Relaxed structures: amorphous Sb21Si11S38.8Te29.2

A learned potential made each cell by melting and quenching, and set its density. DFT then relaxed only the atoms.

A cell of the glass (S30Sb16Si9Te23), relaxed in r2SCAN-D3:
78
Lattice="13.5158 0 0 0 13.5158 0 0 0 13.5158" pbc="T T T"
Sb 4.12 10.512 0.012
S 0.77 5.357 0.213
S 11.805 7.468 0.33
S 9.406 10.782 0.586
S 9.279 1.45 0.848
Sb 13.032 11.716 0.973
S 5.905 11.889 1.013
Te 2.218 12.673 1.045
Te 7.313 7.499 1.097
Sb 4.503 6.812 1.221
S 6.948 3.832 1.275
S 12.384 0.533 1.447
Si 12.657 5.908 1.505
S 11.343 4.339 2.035
Te 3.497 2.842 2.329
Sb 6.134 1.786 2.399
Te 3.653 9.157 2.463
Sb 8.475 10.264 2.792
S 10.536 8.919 3.274
S 13.39 6.433 3.422
S 13.351 11.14 3.354
Te 3.949 5.271 3.505
Si 12.377 4.603 3.909
S 9.904 12.175 3.861
Si 11.4 10.702 4.083
S 0.146 2.941 4.237
S 6.833 2.86 4.513
Te 6.247 12.655 4.785
Sb 2.381 0.611 5.007
Te 7.492 6.227 5.496
S 11.174 4.694 5.612
Si 7.048 1.298 5.939
Te 3.695 8.129 5.925
S 8.176 9.605 5.99
S 3.277 2.621 6.065
Sb 9.785 7.719 6.208
Te 4.007 12.104 6.242
Sb 12.415 2.493 6.324
S 9.129 1.318 6.406
Te 11.965 10.568 6.541
Te 2.131 5.907 6.623
S 0.746 0.325 6.841
Te 13.512 7.697 6.84
Sb 9.352 11.485 7.021
Sb 6.12 7.667 7.467
Sb 1.64 9.796 7.857
S 0.277 3.721 7.989
Te 5.58 4.94 8.08
Te 5.893 1.532 8.195
Sb 2.119 2.063 8.203
S 11.497 0.54 8.807
Sb 9.056 1.542 8.908
Te 9.82 4.322 8.861
Te 6.978 12.438 8.952
Te 9.394 7.555 9.074
Te 3.244 4.885 9.595
S 2.837 8.553 9.619
Te 9.276 10.344 9.663
S -0.001 10.297 9.771
Te 4.901 11.557 10.514
S 13.369 6.845 10.627
Si 0.989 8.683 10.646
S 0.734 0.138 10.738
Si 12.162 0.615 10.791
Sb 7.931 4.866 10.834
S 7.518 2.476 11.526
Te 4.354 1.352 11.873
S 11.792 2.392 11.942
S 10.99 12.78 12
Te 4.074 4.099 12.155
Te 6.464 8.796 12.311
Sb 1.684 1.32 12.715
Si 0.048 7.073 12.714
Sb 7.487 11.477 12.677
S 9.474 4.825 12.834
S 1.314 8.812 12.76
Si 11.072 0.934 13.336
Si 8.368 3.124 13.378

A cell of the glass (S32Sb18Si9Te24), relaxed in r2SCAN-D3:
83
Lattice="13.8011 0 0 0 13.8011 0 0 0 13.8011" pbc="T T T"
Te 3.18 6.756 0.347
Te 12.053 0.894 0.531
Te 9.226 7.308 0.536
Te 11.866 10.433 0.518
Sb 4.392 13.422 0.551
Te 3.292 3.462 0.919
Te 8.504 12.956 1.385
S 8.047 9.168 1.524
Sb 7.379 2.297 1.647
Te 2.308 1.036 1.827
S 6.881 4.678 1.773
Sb 0.829 5.586 2.006
S 4.539 11.54 2.17
Si 10.34 0.654 2.321
Sb 9.857 10.652 2.424
Te 4.738 7.341 2.547
S 9.538 2.585 2.777
Te 1.019 8.422 2.977
Te 13.192 2.658 3.107
Te 11.584 5.846 3.12
Sb 4.801 4.488 3.173
S 6.021 1.784 3.645
Sb 2.866 12.137 3.944
Te 12.233 8.368 4.006
S 10.904 13.412 4.106
Sb 13.355 13.678 4.053
S 1.964 4.936 4.181
Sb 6.322 13.126 4.228
Sb 2.633 7.177 5.048
Te 6.177 9.742 5.079
Te 12.131 4.161 5.254
S 7.781 5.664 5.375
S 4.213 13.536 5.427
S 0.005 11.157 5.509
Te 3.558 10.117 5.846
Sb 7.789 3.231 5.883
S 9.714 10.028 6.126
S 13.66 0.654 6.354
Te 8.062 13.534 6.484
S 11.054 6.37 6.796
Te 5.214 2.757 7.109
Si 9.034 5.874 7.106
Si 13.537 12.458 7.11
Sb 7.702 10.787 7.254
Te 0.661 7.754 7.365
S 3.506 5.672 7.816
S 8.948 3.924 7.972
Sb 10.575 8.655 8.045
S 8.38 7.494 8.336
S 11.726 12.124 8.25
S 1.143 12.231 8.739
S 0.694 4.021 8.75
Si 1.656 5.951 8.833
Si 4.769 4.381 8.994
Sb 7.133 0.992 9.21
Si 13.138 11.823 9.837
S 6.256 5.578 9.918
Sb 2.011 9.103 9.929
S 5.667 10.109 9.953
S 11.546 2.652 10.123
S 8.296 12.719 10.105
S 5.153 13.609 10.088
Si 13.099 4.063 10.362
S 3.902 3.34 10.647
S 12.143 5.998 10.558
Te 13.149 9.476 10.737
Te 9.703 10.01 10.722
Si 6.396 11.989 10.721
S 1.907 6.751 10.771
Sb 9.874 4.345 10.977
S 13.005 13.189 11.427
Te 8.681 7.626 11.671
Te 7.78 2.372 11.927
Sb 5.69 4.371 12.021
S 0.221 3.964 12.285
Sb 5.605 9.253 12.27
Te 2.664 12.496 12.32
Si 12.565 5.521 12.676
Sb 10.951 12.608 12.738
S 6.48 11.477 12.818
Te 2.778 9.808 12.946
S 10.731 4.597 13.319
S 13.236 7.095 13.768

A cell of the glass (S31Sb16Si9Te23), relaxed in r2SCAN-D3:
79
Lattice="13.5676 0 0 0 13.5676 0 0 0 13.5676" pbc="T T T"
S 4.796 7.795 0.07
S 1.335 8.171 0.249
S 10.332 0.41 0.343
Sb 5.934 9.899 0.281
Sb 3.3 13.497 0.254
Si 12.782 8.614 0.46
Sb 11.978 2.14 0.874
Te 10.173 4.439 0.887
Si 1.332 6.138 0.881
Sb 6.462 6.132 0.925
S 8.117 3.285 1.07
Te 8.342 8.172 1.612
Te 4.156 2.343 1.764
Si 12.496 10.889 1.997
S 3.058 5.848 2.125
S 13.408 5.532 2.319
Si 10.192 0.035 2.436
S 12.39 8.833 2.561
Te 5.092 11.23 2.674
S 0.619 11.934 2.703
S 10.639 11.535 2.856
S 8.105 0.06 2.995
Te 1.794 2.372 3.171
S 11.444 1.468 3.32
Si 1.616 4.947 3.407
Sb 7.832 8.875 4.289
Sb 5.522 7.064 4.431
Te 7.305 4.754 4.7
Te 3.928 9.951 4.89
Sb 13.243 12.567 4.932
S 9.642 7.417 5.056
Si 8.065 13.528 5.123
S 1.571 5.602 5.371
Te 5.096 3.208 5.493
S 6.005 13.184 5.613
S 8.675 1.778 6.042
Te 2.244 12.991 5.994
Te 12.845 9.97 6.087
S 9.415 12.209 6.118
Te 1.814 2.104 6.406
Sb 5.978 10.994 6.717
Te 10.802 4.456 6.81
Sb 8.576 6.163 6.944
S 5.189 6.888 6.878
S 11.964 0.987 7.042
Sb 3.582 5.003 7.102
Si 9.912 0.451 7.198
Te 2.464 8.438 7.633
Sb 12.171 6.699 7.779
Te 0.48 10.21 8.51
S 4.406 11.726 8.483
S 0.194 5.226 8.937
S 9.731 10.277 8.878
Te 5.206 2.917 9.047
Te 7.831 3.789 8.986
S 9.536 0.469 9.259
Te 1.528 2.209 9.333
Sb 11.842 1.465 9.499
S 10.524 6.827 9.606
S 6.427 9.103 9.721
Te 3.38 7.334 9.995
Si 5.454 10.959 10.176
Si 8.195 10.233 10.28
S 12.596 12.873 10.355
Sb 1.459 13.22 10.557
Sb 11.074 8.997 10.689
S 7.185 12.078 10.723
Sb 0.694 6.736 10.802
Te 10.967 3.685 11.825
Te 7.303 5.805 11.8
S 4.682 0.521 11.877
Te 4.836 2.979 11.908
Sb 7.955 3.094 11.931
S 9.044 9.373 12.018
Te 3.719 10.772 12.011
Te 1.341 4.587 12.476
S 1.168 0.643 12.805
S 11.623 7.285 12.983
S 12.662 10.694 13.447

A cell of the glass (S32Sb18Si9Te24), relaxed in r2SCAN-D3:
83
Lattice="13.8011 0 0 0 13.8011 0 0 0 13.8011" pbc="T T T"
S 4.005 4.367 0.035
Si 9.781 8.451 0.292
Sb 5.756 9.054 0.583
Te 1.536 10.22 0.584
S 8.588 6.79 0.987
S 9.111 10.345 0.993
Te 10.183 2.88 1.117
S 11.742 8.268 1.086
Sb 2.813 6.073 1.348
Te 12.923 12.191 1.368
Te 2.074 1.131 1.453
Te 5.159 11.447 1.923
Te 6.211 1.852 2.314
Sb 11.109 10.218 2.446
Te 8.878 0.878 2.453
Te 5.137 7.082 2.549
S 13.368 3.977 2.699
Sb 3.115 10.062 3.228
Te 12.173 0.296 3.293
Sb 1.157 2.426 3.775
Te 3.418 4.25 4.066
S 10.967 5.724 4.113
S 2.16 12.206 4.136
Te 0.661 7.343 4.219
Te 5.516 0.311 4.41
Si 13.06 5.264 4.381
S 8.761 11.34 4.353
S 8.427 7.897 4.823
Sb 0.291 10.898 4.975
S 8.11 3.761 5.148
Te 5.291 9.875 5.3
Si 10.265 7.118 5.593
Si 9.201 9.725 5.655
S 11.243 9.02 5.829
Te 12.198 12.895 5.8
S 13.688 4.29 6.137
Sb 2.08 5.755 6.12
Sb 7.515 12.348 6.26
Te 4.964 7.346 6.389
S 9.025 0.397 6.621
Sb 7.133 2.155 6.695
Te 2.216 0.342 6.813
Sb 10.004 3.843 6.76
S 1.698 10.095 6.925
Te 4.536 3.78 7.475
S 10.052 6.217 7.475
S 8.537 10.39 7.546
Sb 3.927 12.172 7.939
S 13.19 7.678 8.14
Si 0.286 9.6 8.429
S 12.827 11.28 8.528
S 8.438 3.221 8.551
Te 1.787 2.035 8.884
Te 4.378 7.921 9.033
S 5.627 13.699 8.998
Sb 12.979 1.065 9.324
Sb 6.456 6.171 9.782
Sb 10.914 10.348 9.847
Te 11.894 3.566 10.022
Si 0.275 7.312 10.048
Te 5.017 3.806 10.15
S 1.511 5.571 10.107
S 10.033 12.616 10.067
S 1.205 9.2 10.325
S 3.098 11.952 10.259
Si 4.947 12.812 10.822
Si 13.627 4.89 11.28
Te 8.346 1.131 11.451
S 6.401 11.414 11.548
S 12.672 6.794 11.559
S 9.126 4.848 11.831
Te 13.586 0.141 11.859
S 9.398 8.237 12.005
S 11.882 10.503 12.09
S 6.194 6.685 12.224
Sb 11.017 12.808 12.352
S 4.722 0.346 12.468
Si 8.253 6.576 12.695
Sb 2.307 2.786 12.978
Sb 7.946 3.219 13.247
S 0.309 4.221 13.24
Te 3.221 8.406 13.159
Sb 6.89 13.188 13.212

A cell of the glass (S30Sb16Si8Te23), relaxed in r2SCAN-D3:
77
Lattice="13.4693 0 0 0 13.4693 0 0 0 13.4693" pbc="T T T"
Sb 0.679 5.143 0.428
S 4.777 8.032 0.378
Sb 2.443 8.561 0.647
Sb 9.325 8.871 0.662
Te 2.025 1.21 0.793
Te 10.301 1.454 0.785
Sb 9.911 5.363 1.084
Sb 0.418 11.814 1.136
Sb 6.777 2.418 1.246
S 5.518 12.573 1.151
Te 12.634 9.253 1.499
Sb 4.748 5.88 1.601
S 7.099 9.613 2.283
S 8.96 7.187 2.395
Si 6.992 11.65 2.457
Sb 12.775 1.842 2.615
S 8.77 2.851 2.614
S 8.943 12.561 2.623
Te 1.819 6.648 2.66
Te 2.711 10.849 2.719
S 5.175 2.942 3.058
S 12.819 12.838 3.058
Te 12.087 5.086 3.266
Sb 3.655 1.001 3.435
Te 6.041 6.315 4.114
Te 11.783 9.422 4.084
S 1.811 2.387 4.392
S 6.095 12.107 4.352
Sb 8.479 0.205 4.779
Te 11.222 1.475 5.087
Sb 10.189 4.138 5.081
Te 4.391 8.238 5.142
Sb 6.705 9.799 5.306
Te 2.364 10.979 5.47
S 4.201 0.776 6.134
Te 0.172 9.356 6.184
Si 2.766 2.272 6.325
Te 1.09 6.751 6.393
S 3.604 4.243 6.49
Te 9.561 11.644 6.455
S 8.696 6.712 6.612
S 7.119 3.544 6.963
S 11.5 4.593 7.166
Sb 0.292 13.384 7.411
S 5.868 10.863 7.484
Si 5.225 4.012 7.848
S 1.369 2.086 7.914
Si 7.607 5.402 7.918
Si 10.283 6.131 7.97
Si 7.693 11.663 8.174
S 5.669 6.011 8.517
S 11.333 7.85 8.525
Te 2.122 11.492 8.602
S 7.561 0.219 8.848
Te 1.793 6.954 9.021
S 12.209 0.071 9.25
Sb 5.157 0.433 9.376
S 9.008 5.333 9.525
S 8.592 10.246 9.531
S 4.864 2.892 9.596
Sb 12.79 6.965 10.441
Sb 0.23 0.723 11.109
Te 12.747 3.486 11.238
Te 12.513 9.701 11.343
Te 1.508 10.799 11.291
S 5.455 10.862 11.31
Si 7.542 10.295 11.373
S 5.449 0.805 11.855
Te 10.143 3.022 11.905
S 7.831 8.38 12.157
S 1.573 6.798 12.32
S 8.233 11.965 12.561
Si 6.15 12.433 12.587
Te 11.711 12.936 12.623
S 10.865 7.035 13.037
Te 2.84 3.532 13.074
Te 6.913 4.894 13.356

A cell of the glass (S31Sb16Si9Te23), relaxed in r2SCAN-D3:
79
Lattice="13.5676 0 0 0 13.5676 0 0 0 13.5676" pbc="T T T"
Te 13.556 12.745 0.231
Te 9.662 10.303 0.273
Te 2.291 0.636 0.357
Te 6.908 2.157 0.449
S 11.527 5.767 0.367
Te 7.011 10.869 0.706
S 4.201 7.927 0.933
Si 12.791 7.305 1.141
S 1.172 6.435 1.342
S 1.572 9.96 1.619
Te 7.737 6.537 1.697
Sb 7.726 13.379 2.042
Si 2.41 8.063 2.075
Te 5.061 5.987 2.176
Sb 11.487 2.744 2.34
Sb 8.18 3.8 2.317
Te 10.934 10.524 2.738
S 0.077 1.754 3.049
S 5.665 0.349 3.289
S 4.696 10.601 3.259
Te 11.834 7.975 3.37
Sb 2.394 11.403 3.477
Sb 8.035 9.294 3.671
S 6.215 3.746 3.84
S 12.155 4.665 3.773
Te 9.799 1.599 4.341
Si 0.123 3.368 4.429
Si 5.653 12.127 4.432
S 2.047 4.248 4.618
Te 2.651 7.791 4.598
S 7.721 11.619 4.604
S 6.286 7.975 5.03
S 1.614 9.899 5.197
Te 11.266 13.073 5.406
S 9.487 8.732 5.659
Si 6.836 4.236 5.834
S 8.619 5.382 5.97
Si 7.921 7.418 6.217
S 4.789 12.377 6.335
S 13.392 2.699 6.455
Si 1.764 3.598 6.648
S 7.053 2.383 6.887
S 5.137 5.038 6.874
Te 3.252 1.687 7.187
S 12.262 10.287 7.305
Sb 12.859 7.871 7.425
Sb 6.12 10.444 7.369
Te 9.33 12.621 7.441
Si 5.246 3.081 7.796
S 1.752 5.203 8.045
Te 3.813 9.025 8.249
S 10.839 6.928 8.325
S 7.379 7.837 8.25
Te 10.397 1.168 8.882
Sb 9.401 9.106 9.005
Si 13.101 10.478 9.248
Te 1.509 12.031 9.341
Sb 13.5 4.287 9.518
S 0.211 8.497 9.691
Te 7.265 11.453 9.749
S 5.583 3.039 9.888
Sb 7.895 5.485 10.272
S 1.093 2.35 10.531
S 11.643 11.093 10.671
Sb 4.218 4.944 10.861
Te 4.21 8.858 10.909
Sb 8.577 1.41 11.055
Sb 12.466 13.438 11.135
S 0.719 5.623 11.415
Te 8.854 7.883 11.542
Te 9.817 3.886 11.574
Sb 11.79 6.935 11.725
Sb 2.211 10.772 11.779
S 6.223 5.595 12.087
Te 4.129 12.707 12.399
Sb 1.165 3.421 12.75
S 3.551 3.883 12.942
Te 10.412 0.488 12.99
S 12.736 8.752 13.133
